Relaxed point defects in LiNaAl3SbTe4 (P1)

Each is one defect in a periodic cell, named by the atoms that it adds and removes. Nearby atoms may have rearranged, and its site needn't be the most stable one. Unless it was free, the lattice is the bulk crystal's, which may come from another functional.

Li in place of one Sb atom (Al15Li6Na5Sb4Te20, charge -1, atomic moments summing to 0.4 μB), relaxed in r2SCAN+rVV10:
50
Lattice="-8.9147 -3.1157 6.7514 -4.3518 -8.5667 -6.7615 4.1876 -8.8989 6.8062" pbc="T T T"
Na -3.048 -9.097 -2.737
Te -2.762 -4.103 -2.22
Te -5.773 -9.9 -1.952
Al -1.591 -13.475 -1.394
Al -6.764 -7.593 -1.121
Te -1.436 -8.04 -0.485
Te -3.977 -13.983 -0.401
Li -5.346 -11.696 0.031
Li -2.696 -5.693 0.038
Te -9.011 -8.097 0.212
Te -0.192 -12.343 0.639
Te -8.135 -12.359 0.688
Te -5.284 -6.368 0.765
Al -1.257 -9.914 1.354
Al -3.951 -15.751 1.55
Te -11.953 -10.34 1.693
Te -1.115 -4.297 1.799
Te -3.868 -10.175 1.867
Al -9.296 -10.145 2.075
Te -6.495 -16.192 2.17
Li -6.533 -10.778 2.612
Al -8.035 -14.117 2.722
Al -2.639 -2.352 2.709
Al -0.18 -14.097 2.784
Al -5.525 -8.233 2.938
Sb -10.517 -14.775 3.417
Sb 0.178 -8.956 3.354
Na -8.627 -7.097 3.45
Sb -5.085 -3.026 3.458
Sb -2.642 -14.771 3.624
Na -1.117 -6.342 3.928
Na -3.941 -12.142 4.158
Te -6.889 -12.657 4.603
Na -6.505 -17.991 4.705
Al -8.298 -10.274 4.779
Te -3.818 -7.182 4.755
Al 0.27 -10.718 5.314
Al -5.022 -4.946 5.28
Te -7.484 -5.553 5.98
Te -2.146 -11.098 6.263
Li -8.932 -3.273 6.567
Li -6.386 -14.581 6.801
Li -3.737 -8.857 6.962
Te -6.508 -9.566 7.228
Te 1.53 -9.52 7.439
Al -7.41 -7.192 8.063
Al -2.218 -12.889 8.185
Te -4.792 -13.284 8.641
Al -6.332 -11.244 9.308
Te -5.049 -10.276 11.4

Li in place of one Sb atom (Al15Li6Na5Sb4Te20, charge -3, atomic moments summing to 0.3 μB), loosely relaxed in r2SCAN+rVV10:
50
Lattice="-8.9147 -3.1157 6.7514 -4.3518 -8.5667 -6.7615 4.1876 -8.8989 6.8062" pbc="T T T"
Li -4.3 -8.592 -6.613
Na -2.836 -8.975 -2.766
Te -5.653 -9.833 -2.099
Te -2.934 -4.147 -2.075
Al -1.494 -13.473 -1.373
Al -6.767 -7.532 -1.307
Te -3.934 -14.002 -0.534
Te -1.215 -8.022 -0.466
Li -5.312 -11.679 -0.126
Li -2.78 -5.872 0.123
Te -8.056 -12.439 0.596
Te -0.137 -12.289 0.639
Te -5.424 -6.505 0.76
Al -3.911 -15.739 1.448
Al -1.346 -9.905 1.355
Te -11.611 -10.163 1.719
Te -3.956 -10.192 1.792
Te -1.123 -4.404 1.86
Te -6.46 -16.197 1.979
Al -8.675 -9.561 2.142
Li -6.433 -11.231 2.498
Al -7.962 -14.124 2.663
Al -0.082 -14.121 2.685
Al -2.638 -2.423 2.724
Al -6.224 -8.552 3.071
Sb 0.097 -8.985 3.412
Sb -10.438 -14.778 3.452
Sb -2.559 -14.728 3.458
Sb -5.069 -3.193 3.466
Na -8.9 -6.854 3.909
Na -1.402 -6.457 4.025
Na -3.879 -12.136 4.077
Na -6.525 -18.079 4.364
Te -6.797 -12.821 4.626
Te -4.141 -7.403 4.637
Al -7.966 -10.102 4.725
Al -5.005 -5.082 5.349
Al 0.151 -10.746 5.366
Te -7.476 -5.458 6.228
Te -2.248 -11.151 6.349
Te -4.886 -16.954 6.546
Li -6.313 -14.614 6.731
Li -3.778 -8.876 6.91
Te -6.432 -9.621 7.42
Te 1.509 -9.586 7.44
Al -2.244 -13.033 8.199
Al -7.403 -7.25 8.179
Te -4.841 -13.359 8.724
Al -6.359 -11.31 9.469
Te -5.019 -10.348 11.537

Al in place of one Te atom (Al16Li5Na5Sb5Te19, charge +1), relaxed in r2SCAN+rVV10:
50
Lattice="-8.9147 -3.1157 6.7514 -4.3518 -8.5667 -6.7615 4.1876 -8.8989 6.8062" pbc="T T T"
Na -2.881 -9.155 -2.541
Te -5.678 -9.983 -2.07
Al -1.562 -13.488 -1.444
Al -6.764 -7.678 -1.434
Te -4.001 -13.94 -0.61
Te -1.169 -8.035 -0.416
Li -5.526 -11.748 0.041
Li -2.732 -5.812 0.012
Li -0.343 -17.129 0.319
Te -0.187 -12.334 0.607
Te -5.378 -6.507 0.618
Te -8.231 -12.158 0.737
Al -4.009 -15.691 1.342
Te -0.954 -4.145 1.344
Al -1.214 -9.934 1.404
Al -9.139 -9.685 1.575
Te -3.839 -10.247 1.652
Te -6.582 -16.017 1.79
Te -11.668 -10.258 1.996
Al -2.505 -2.346 2.559
Al -0.201 -14.065 2.679
Al -8.07 -14.043 2.702
Al -5.182 -8.25 2.664
Sb -4.954 -3.02 3.224
Sb -10.507 -14.833 3.346
Sb -2.627 -14.812 3.402
Sb 0.005 -8.969 3.527
Na -1.168 -6.156 3.624
Sb -7.606 -8.757 3.702
Na -3.963 -12.186 3.881
Na -6.594 -17.974 4.041
Te -6.676 -13.064 4.706
Te 1.109 -13.034 4.686
Te -3.895 -7.205 4.744
Na -9.316 -6.029 5.018
Al -5.289 -4.583 5.255
Al -0.054 -10.808 5.406
Al -7.653 -10.782 5.486
Al -6.454 -6.814 5.628
Te -2.452 -11.313 6.293
Te -4.975 -16.953 6.355
Li -3.714 -9.001 6.885
Li -6.382 -14.666 6.971
Te 1.404 -9.527 7.331
Te -6.248 -9.986 7.62
Al -7.179 -7.482 7.996
Al -2.325 -13.059 8.247
Te -4.783 -13.686 9.045
Al -6.35 -11.663 9.675
Te -4.978 -10.347 11.517

Al in place of one Te atom (Al16Li5Na5Sb5Te19, charge +3), relaxed in r2SCAN+rVV10:
50
Lattice="-8.9147 -3.1157 6.7514 -4.3518 -8.5667 -6.7615 4.1876 -8.8989 6.8062" pbc="T T T"
Na -2.861 -9.174 -2.757
Te -2.899 -4.225 -2.186
Te -5.578 -10.062 -2.079
Al -6.691 -7.76 -1.49
Al -1.428 -13.446 -1.302
Te -3.891 -14.058 -0.729
Te -1.213 -8.158 -0.518
Li -2.747 -5.954 -0.048
Li -5.21 -11.747 0.064
Te -7.965 -12.311 0.648
Te -5.397 -6.544 0.586
Te -0.103 -12.277 0.677
Li -1.094 -16.355 0.891
Al -3.999 -15.841 1.216
Al -8.909 -9.886 1.401
Al -1.264 -9.877 1.443
Te -0.962 -4.288 1.388
Te -6.553 -16.108 1.585
Te -11.556 -10.382 1.661
Te -3.852 -10.182 1.87
Al -7.906 -14.146 2.647
Al -0.085 -14.062 2.639
Al -2.501 -2.392 2.604
Al -5.422 -8.221 2.697
Sb -2.483 -14.997 3.228
Sb -4.973 -3.066 3.252
Sb -10.352 -14.874 3.427
Sb 0.044 -8.962 3.538
Sb -7.828 -8.905 3.576
Na -3.909 -12.419 3.787
Na -1.606 -6.334 3.787
Na -6.603 -17.908 3.863
Te -6.622 -13.19 4.719
Te -4.388 -7.092 4.867
Na -8.879 -6.353 5.041
Al -7.719 -10.892 5.336
Al -0.028 -10.94 5.291
Al -5.097 -4.632 5.331
Al -7.196 -3.098 5.974
Te -4.917 -17.094 6.22
Te -2.436 -11.412 6.188
Li -3.724 -9.063 6.691
Li -6.233 -14.792 6.991
Te 1.393 -9.717 7.274
Te -6.279 -9.973 7.527
Al -2.298 -13.087 8.191
Al -7.398 -7.879 8.679
Te -4.716 -13.728 9.09
Al -6.326 -11.741 9.6
Te -4.943 -10.471 11.621

Al in place of one Te atom (Al16Li5Na5Sb5Te19, charge -1), relaxed in r2SCAN+rVV10:
50
Lattice="-8.9147 -3.1157 6.7514 -4.3518 -8.5667 -6.7615 4.1876 -8.8989 6.8062" pbc="T T T"
Li -4.39 -8.497 -6.589
Na -2.917 -9.14 -2.746
Te -5.702 -10.035 -2.143
Te -2.937 -4.034 -2.049
Al -6.812 -7.742 -1.47
Al -1.564 -13.558 -1.262
Te -4.044 -13.981 -0.507
Te -1.234 -8.04 -0.51
Li -5.731 -11.819 -0.035
Li -2.726 -5.785 0.087
Te -5.418 -6.581 0.535
Te -0.187 -12.313 0.716
Te -8.555 -12.43 0.752
Al -1.271 -9.9 1.351
Te -0.862 -4.207 1.367
Al -4.037 -15.705 1.454
Te -3.892 -10.343 1.526
Al -9.194 -9.855 1.515
Te -6.602 -16.087 1.943
Te -11.798 -10.146 1.906
Al -2.489 -2.455 2.452
Al -5.27 -8.368 2.576
Al -0.182 -13.972 2.832
Al -8.1 -14.098 2.876
Sb -4.83 -3.325 3.233
Sb 0.075 -8.937 3.414
Sb -2.644 -14.759 3.483
Sb -7.736 -8.84 3.5
Sb -10.493 -14.882 3.626
Na -1.051 -6.136 3.629
Na -3.965 -12.089 3.925
Na -6.562 -18.331 3.974
Te -3.691 -7.409 4.425
Te -6.651 -13.02 4.793
Na -8.847 -6.211 4.876
Al -5.28 -5.35 4.888
Al -7.702 -10.697 5.414
Al 0.056 -10.697 5.385
Te -5.028 -17.097 6.268
Te -2.353 -11.216 6.279
Li -3.71 -8.868 6.77
Al -6.864 -4.799 6.782
Li -6.333 -14.753 6.965
Te 1.439 -9.47 7.369
Te -6.294 -9.691 7.481
Al -7.056 -7.041 8.022
Al -2.255 -13.054 8.158
Te -4.758 -13.554 8.919
Al -6.313 -11.484 9.503
Te -5.03 -10.373 11.539

Al in place of one Te atom (Al16Li5Na5Sb5Te19, charge -3), relaxed in r2SCAN+rVV10:
50
Lattice="-8.9147 -3.1157 6.7514 -4.3518 -8.5667 -6.7615 4.1876 -8.8989 6.8062" pbc="T T T"
Na -2.849 -9.121 -2.708
Te -5.665 -9.918 -2.222
Al -6.756 -7.632 -1.469
Al -1.513 -13.489 -1.387
Te -3.975 -13.938 -0.563
Te -1.233 -8.051 -0.466
Li -5.507 -11.708 -0.119
Li -2.715 -5.737 -0.074
Te -5.276 -6.695 0.553
Te -8.035 -12.364 0.7
Te -0.179 -12.195 0.687
Al -3.934 -15.648 1.427
Al -9.054 -9.931 1.433
Te -3.955 -10.385 1.541
Al -1.411 -9.828 1.504
Te -1.012 -4.245 1.515
Te -11.714 -10.197 1.85
Te -6.448 -16.102 2.055
Al -2.631 -2.399 2.519
Al -0.154 -13.964 2.715
Al -7.914 -14.031 2.787
Al -5.041 -8.309 2.87
Sb -10.385 -14.81 3.418
Sb -7.657 -8.954 3.421
Sb -2.619 -14.624 3.472
Sb -4.828 -3.474 3.478
Sb -0.788 -8.528 3.747
Na -6.644 -18.459 4.002
Na -1.728 -5.627 3.999
Na -9.131 -6.454 4.13
Na -3.928 -11.809 4.162
Te 1.074 -12.739 4.688
Te -6.614 -13.021 4.836
Al -3.515 -7.965 4.889
Al -4.518 -5.562 5.265
Al -7.72 -10.688 5.4
Al -0.175 -10.5 5.429
Te -7.095 -5.461 6.087
Te -4.98 -17.118 6.215
Te -2.325 -11.268 6.629
Li -8.722 -3.155 6.69
Li -6.277 -14.768 6.986
Li -3.82 -9.088 7.278
Te 1.487 -9.46 7.357
Te -6.482 -9.676 7.549
Al -7.282 -7.181 8.037
Al -2.116 -13.29 8.287
Te -4.694 -13.412 8.728
Al -6.875 -11.727 9.549
Te -5.193 -10.377 11.421

Al in place of one Te atom (Al16Li5Na5Sb5Te19, charge +2, atomic moments summing to 0.4 μB), relaxed in r2SCAN+rVV10:
50
Lattice="-8.9147 -3.1157 6.7514 -4.3518 -8.5667 -6.7615 4.1876 -8.8989 6.8062" pbc="T T T"
Na -2.949 -9.108 -2.549
Te -5.704 -10.013 -2.048
Al -6.761 -7.684 -1.464
Al -1.579 -13.464 -1.448
Te -4.014 -13.941 -0.62
Te -1.179 -8.042 -0.442
Li -2.731 -5.829 -0.009
Li -5.492 -11.752 0.064
Li -0.524 -16.948 0.389
Te -0.186 -12.324 0.591
Te -5.377 -6.512 0.591
Te -8.193 -12.19 0.774
Al -4.023 -15.683 1.337
Te -0.975 -4.114 1.309
Al -1.191 -9.928 1.388
Al -9.178 -9.682 1.501
Te -3.807 -10.267 1.673
Te -6.589 -16.016 1.802
Te -11.673 -10.258 1.975
Al -5.18 -8.271 2.591
Al -2.544 -2.357 2.589
Al -0.185 -14.046 2.662
Al -8.04 -14.058 2.762
Sb -4.99 -3.104 3.29
Sb -10.51 -14.758 3.376
Sb -2.601 -14.823 3.372
Sb -0.002 -8.971 3.529
Sb -7.595 -8.808 3.639
Na -1.071 -6.146 3.565
Na -3.923 -12.207 3.899
Na -6.576 -18 4.033
Te -6.635 -13.062 4.74
Te 1.107 -13.034 4.682
Te -3.857 -7.247 4.727
Na -9.354 -5.961 5.021
Al -4.965 -4.737 5.301
Al -0.07 -10.821 5.404
Al -7.667 -10.796 5.47
Al -6.453 -7.007 5.547
Te -4.973 -16.927 6.325
Te -2.458 -11.321 6.332
Li -6.384 -14.664 7
Li -3.705 -9.027 6.95
Te 1.335 -9.547 7.359
Te -6.296 -9.883 7.595
Al -7.23 -7.377 8.056
Al -2.339 -13.092 8.255
Te -4.809 -13.643 9.046
Al -6.362 -11.603 9.685
Te -4.98 -10.308 11.513

Al in place of one Te atom (Al16Li5Na5Sb5Te19, charge -2, atomic moments summing to 0.3 μB), relaxed in r2SCAN+rVV10:
50
Lattice="-8.9147 -3.1157 6.7514 -4.3518 -8.5667 -6.7615 4.1876 -8.8989 6.8062" pbc="T T T"
Li -4.292 -8.562 -6.623
Na -2.895 -9.124 -2.697
Te -5.688 -10.015 -2.165
Al -6.804 -7.739 -1.461
Al -1.584 -13.544 -1.304
Te -4.058 -13.97 -0.521
Te -1.226 -8.026 -0.467
Li -5.733 -11.798 -0.038
Li -2.72 -5.751 0.088
Te -5.4 -6.575 0.522
Te -0.22 -12.318 0.707
Te -8.474 -12.421 0.777
Al -4.032 -15.705 1.438
Al -1.338 -9.909 1.375
Te -0.839 -4.159 1.362
Te -3.962 -10.286 1.547
Al -9.159 -9.911 1.573
Te -11.797 -10.169 1.906
Te -6.581 -16.089 2.004
Al -2.513 -2.436 2.439
Al -5.301 -8.231 2.677
Al -0.186 -13.992 2.821
Al -8.063 -14.053 2.901
Sb -4.793 -3.357 3.3
Sb 0.051 -8.934 3.413
Sb -2.651 -14.763 3.476
Sb -10.471 -14.854 3.592
Sb -7.774 -8.826 3.562
Na -1.076 -6.114 3.614
Na -3.966 -12.082 3.912
Na -6.551 -18.371 4.018
Al -5.635 -5.691 4.381
Te -3.611 -7.453 4.494
Te 1.231 -12.919 4.746
Te -6.631 -13.026 4.861
Na -8.873 -6.19 4.914
Al -7.687 -10.692 5.449
Al 0.015 -10.689 5.39
Te -5.005 -17.125 6.319
Te -2.378 -11.231 6.3
Al -6.677 -4.783 6.563
Li -3.698 -8.873 6.828
Li -6.335 -14.781 7.017
Te 1.457 -9.458 7.341
Te -6.308 -9.663 7.51
Al -7.035 -6.931 7.946
Al -2.213 -13.065 8.223
Te -4.747 -13.554 8.951
Al -6.329 -11.493 9.487
Te -5.05 -10.373 11.535

Al in place of one Na atom (Al16Li5Na4Sb5Te20, charge +2), relaxed in r2SCAN+rVV10:
50
Lattice="-8.9147 -3.1157 6.7514 -4.3518 -8.5667 -6.7615 4.1876 -8.8989 6.8062" pbc="T T T"
Na -2.93 -9.084 -2.722
Te -2.666 -4.048 -2.153
Te -5.642 -10.009 -2.003
Al -1.537 -13.45 -1.431
Al -6.674 -7.682 -1.434
Te -3.903 -13.894 -0.468
Te -1.297 -8.088 -0.449
Li -2.659 -5.803 0.037
Li -0.047 -0.045 0.024
Li -5.472 -11.734 0.105
Te -8.187 -12.343 0.625
Te -0.143 -12.26 0.609
Te -5.31 -6.525 0.63
Al -9.176 -9.886 1.257
Al -1.277 -9.92 1.439
Al -3.833 -15.652 1.46
Te -11.704 -10.295 1.745
Te -6.437 -16.008 1.815
Te -3.882 -10.259 1.804
Te -1.162 -4.47 1.847
Al -0.005 -14.036 2.622
Al -8.016 -14.096 2.687
Al -5.243 -8.218 2.702
Al -2.602 -2.443 2.733
Sb -10.48 -14.781 3.361
Sb -7.788 -8.935 3.367
Sb -2.418 -14.73 3.496
Sb 0.034 -8.965 3.517
Sb -5.072 -3.129 3.451
Na -6.633 -17.991 4.003
Na -3.917 -12.216 4.005
Al -8.99 -6.595 3.973
Na -1.311 -6.352 4.13
Te -6.705 -12.946 4.663
Te -4.038 -7.295 4.822
Al -5.115 -4.969 5.302
Al -7.828 -10.721 5.428
Al 0.204 -10.709 5.475
Te -7.65 -5.566 6.095
Te -4.931 -16.942 6.223
Te -2.21 -11.353 6.297
Li -6.39 -14.681 6.805
Li -3.609 -9.043 6.935
Te -6.352 -9.735 7.454
Te 1.512 -9.554 7.513
Al -7.493 -7.337 8.174
Al -2.167 -13.092 8.255
Te -4.8 -13.574 8.868
Al -6.419 -11.438 9.603
Te -5.011 -10.324 11.491

Al in place of one Li atom (Al16Li4Na5Sb5Te20, charge +2), relaxed in r2SCAN+rVV10:
50
Lattice="-8.9147 -3.1157 6.7514 -4.3518 -8.5667 -6.7615 4.1876 -8.8989 6.8062" pbc="T T T"
Na -2.862 -9.228 -2.602
Te -2.903 -4.253 -2.106
Te -5.642 -9.979 -1.979
Al -6.777 -7.7 -1.375
Al -1.516 -13.448 -1.318
Te -3.927 -13.95 -0.552
Te -1.22 -8.097 -0.432
Al -13.244 -11.675 0.02
Li -5.362 -11.705 0.145
Li -2.726 -5.887 0.094
Te -8.074 -12.372 0.64
Te -5.395 -6.523 0.638
Te -0.178 -12.323 0.718
Al -3.9 -15.652 1.416
Al -9.126 -10.014 1.374
Al -1.249 -9.898 1.457
Te -6.481 -16.078 1.699
Te -11.841 -10.376 1.847
Te -1.134 -4.457 1.828
Te -3.829 -10.254 1.877
Al -7.933 -14.129 2.694
Al -5.4 -8.293 2.672
Al -0.245 -14.061 2.765
Al -2.54 -2.455 2.751
Sb -10.365 -14.871 3.418
Sb -7.831 -9.052 3.45
Sb -5.046 -3.058 3.384
Sb -2.658 -14.759 3.533
Sb 0.162 -8.941 3.476
Na -9.136 -6.412 3.814
Na -6.543 -17.911 3.995
Na -1.409 -6.435 4.071
Na -3.917 -12.097 4.192
Te -6.649 -13.128 4.738
Te -4.195 -7.226 4.753
Al 0.285 -10.814 5.299
Al -5.06 -4.833 5.31
Al -7.737 -10.835 5.39
Te -7.561 -5.332 6.192
Te -2.074 -11.127 6.321
Te -4.996 -17.052 6.36
Li -3.709 -8.973 6.804
Li -6.416 -14.787 6.897
Te -6.373 -9.586 7.417
Te 1.647 -9.55 7.448
Al -2.171 -12.987 8.16
Al -7.485 -7.216 8.211
Te -4.781 -13.276 8.494
Al -6.336 -11.396 9.425
Te -4.926 -10.352 11.516

Te in place of one Sb atom (Al30Li10Na10Sb9Te41, charge +1), relaxed in r2SCAN+rVV10:
100
Lattice="-7.2491 -0.3786 13.5198 -15.7885 -0.0464 -0.0479 1.5015 -14.7285 6.8132" pbc="T T T"
Li -15.798 -0.064 0.045
Li -7.891 -0.062 0.039
Te -10.559 -0.717 0.617
Te -2.693 -0.678 0.641
Al -10.539 -2.489 2.683
Al -2.629 -2.45 2.691
Sb -12.972 -3.194 3.412
Sb -5.065 -3.17 3.421
Na -9.141 -6.396 4.009
Na -1.251 -6.378 4.038
Na -14.37 -0.627 3.987
Na -6.4 -0.578 4.009
Te -11.884 -7.272 4.708
Te -4 -7.251 4.74
Te -17.11 -1.48 4.676
Te -9.171 -1.422 4.669
Al -7.723 -10.781 5.348
Al 0.143 -10.749 5.402
Al -12.958 -4.974 5.355
Al -5.054 -4.938 5.372
Te -15.369 -5.41 6.236
Te -10.131 -11.182 6.315
Te -2.271 -11.19 6.288
Te -7.469 -5.375 6.253
Li -16.82 -3.165 6.819
Li -8.922 -3.124 6.826
Li -11.628 -8.944 6.86
Li -3.715 -8.939 6.876
Te -14.294 -9.62 7.399
Te -6.412 -9.576 7.424
Te -11.597 -3.793 7.389
Te -3.706 -3.77 7.426
Al -10.179 -13.082 8.077
Al -15.345 -7.206 8.143
Al -12.649 -1.388 8.14
Al -2.215 -12.989 8.185
Al -7.464 -7.143 8.18
Al -4.758 -1.365 8.164
Te -15.242 -1.716 8.526
Te -12.723 -13.36 8.611
Te -4.836 -13.353 8.587
Te -10.045 -7.53 8.58
Te -2.148 -7.508 8.603
Te -7.354 -1.701 8.556
Al -6.211 -11.316 9.435
Al -14.242 -11.358 9.46
Al -11.546 -5.547 9.455
Al -3.638 -5.527 9.477
Te -8.701 -12.191 10.157
Sb -16.667 -12.111 10.197
Sb -13.983 -6.274 10.178
Sb -6.08 -6.239 10.208
Sb -19.188 -0.457 10.15
Sb -11.3 -0.432 10.171
Na -18.066 -9.525 10.769
Na -10.148 -9.546 10.753
Na -15.364 -3.683 10.75
Na -7.477 -3.653 10.785
Te -12.9 -10.375 11.482
Te -5.047 -10.358 11.539
Te -18.109 -4.559 11.461
Te -10.22 -4.537 11.474
Al -16.657 -13.9 12.134
Al -13.959 -8.054 12.117
Al -6.092 -8.008 12.149
Al -19.196 -2.259 12.066
Al -11.281 -2.231 12.101
Al -8.762 -13.926 12.244
Te -11.193 -14.295 13.027
Te -16.369 -8.508 13.006
Te -8.504 -8.504 13.003
Te -21.591 -2.69 12.989
Te -13.687 -2.678 12.997
Te -3.273 -14.286 13.081
Li -12.643 -12.048 13.636
Li -17.832 -6.263 13.593
Li -9.94 -6.24 13.605
Li -4.721 -12.052 13.678
Te -15.309 -12.717 14.178
Te -7.415 -12.672 14.203
Te -20.514 -6.916 14.152
Te -12.615 -6.892 14.172
Al -16.358 -10.305 14.913
Al -21.574 -4.502 14.883
Al -13.664 -4.48 14.901
Al -8.484 -10.253 14.956
Te -18.95 -10.649 15.34
Te -16.265 -4.806 15.309
Te -8.376 -4.801 15.332
Te -11.066 -10.624 15.351
Al -15.249 -14.48 16.223
Al -20.454 -8.672 16.21
Al -12.557 -8.642 16.229
Al -7.353 -14.473 16.265
Sb -15.002 -9.357 16.952
Sb -7.106 -9.341 16.985
Na -19.063 -12.601 17.572
Na -11.18 -12.583 17.559
Te -13.926 -13.468 18.252
Te -6.038 -13.431 18.279
